Relaxed structures: P63/mmc Sr(10-11) on Pmmn Cu3Sn(001)

2 cells of Sr(10-11) on 3 of Cu3Sn(001), with [1-210] along [100]; the film is strained by +2.2% and +0.1% in the plane and −1.0% along its normal. The learned potential PET-MAD placed the film on the substrate, for up to three pairs of terminations. DFT then relaxed up to 6 Å on each side of the interface, with the rest of the substrate held and the rest of the film rigid, and the same atoms of each slab alone.

The strained slab of P63/mmc Sr(10-11) alone (Sr16), relaxed in r2SCAN+rVV10:
16
Lattice="4.282 0 0 0 16.3784 0 0 0 24" pbc="T T F"
Sr 2.909 14.728 6.949
Sr 0.738 6.537 6.951
Sr 2.873 2.714 7.385
Sr 0.744 10.903 7.386
Sr 0.76 0.218 10.126
Sr 2.875 8.408 10.127
Sr 0.714 4.573 10.61
Sr 2.88 12.762 10.608
Sr 2.872 2.043 13.392
Sr 0.731 10.232 13.392
Sr 2.87 6.415 13.889
Sr 0.729 14.604 13.889
Sr 0.732 3.879 16.603
Sr 2.873 12.069 16.603
Sr 2.869 0.067 17.051
Sr 0.728 8.256 17.051
